Relaxed structures: ZrSSe on Mo0.25W0.75S2

In the stack, the two sheets are strained by up to about 3% to share a cell.

The stack (Mo4S45Se13W12Zr13), relaxed in r2SCAN+rVV10:
87
Lattice="13.0889 0 0 -6.5445 11.3353 0 0 0 23.5166" pbc="T T F"
S 0 1.894 7.034
S 3.272 1.89 7.035
S 6.545 1.896 7.032
S 9.817 1.889 7.036
S -1.633 4.719 7.031
S 1.632 4.719 7.031
S 4.913 4.72 7.033
S 8.175 4.721 7.032
S -3.274 7.563 7.028
S 0 7.556 7.029
S 3.273 7.561 7.031
S 6.544 7.557 7.035
S -4.904 10.39 7.032
S -1.64 10.39 7.028
S 1.643 10.388 7.03
S 4.904 10.388 7.033
Mo 0 0.001 8.565
Mo 6.548 0 8.559
W -1.63 2.838 8.565
W 1.629 2.837 8.565
W 4.917 2.838 8.564
W 8.174 2.839 8.564
W -0.002 5.658 8.559
Mo 3.271 5.665 8.563
W 6.543 5.66 8.564
Mo 9.814 5.669 8.56
W -4.903 8.508 8.561
W -1.643 8.507 8.555
W 1.644 8.503 8.558
W 4.901 8.505 8.564
W -3.27 11.329 8.561
W 3.274 11.326 8.564
S -0.001 1.897 10.098
S 3.277 1.89 10.091
S 6.549 1.894 10.094
S 9.816 1.888 10.094
S -1.637 4.724 10.09
S 1.625 4.719 10.092
S 4.913 4.719 10.097
S 8.173 4.724 10.095
S -3.273 7.57 10.084
S -0.003 7.555 10.076
S 3.269 7.557 10.091
S 6.544 7.559 10.092
S -4.898 10.392 10.092
S -1.635 10.388 10.082
S 1.644 10.38 10.087
S 4.903 10.385 10.097
Se 11.386 0.753 13.459
Se 1.819 1.622 13.46
Se 5.34 2.497 13.462
Se 8.868 3.366 13.461
Se -0.691 4.237 13.465
Se 2.832 5.114 13.463
Se 6.352 5.981 13.461
Se -3.213 6.849 13.471
Se 0.313 7.729 13.475
Se 3.836 8.603 13.464
Se 7.355 9.467 13.463
Se -2.214 10.342 13.472
Se 1.314 11.22 13.468
Zr 0.311 0.171 15.124
Zr 3.834 1.042 15.126
Zr 7.358 1.915 15.128
Zr 10.881 2.786 15.125
Zr 1.316 3.657 15.126
Zr 4.84 4.529 15.128
Zr 8.364 5.402 15.127
Zr -1.201 6.273 15.128
Zr 2.325 7.144 15.128
Zr 5.848 8.017 15.127
Zr -3.719 8.889 15.128
Zr -0.192 9.761 15.128
Zr 3.331 10.633 15.125
S 5.846 0.461 16.565
S 9.373 1.335 16.565
S -0.193 2.202 16.563
S 3.332 3.076 16.565
S 6.854 3.948 16.565
S -2.71 4.819 16.563
S 0.813 5.692 16.565
S 4.338 6.565 16.565
S 7.861 7.435 16.566
S -1.703 8.308 16.564
S 1.822 9.181 16.565
S 5.343 10.053 16.564
S -4.223 10.925 16.564
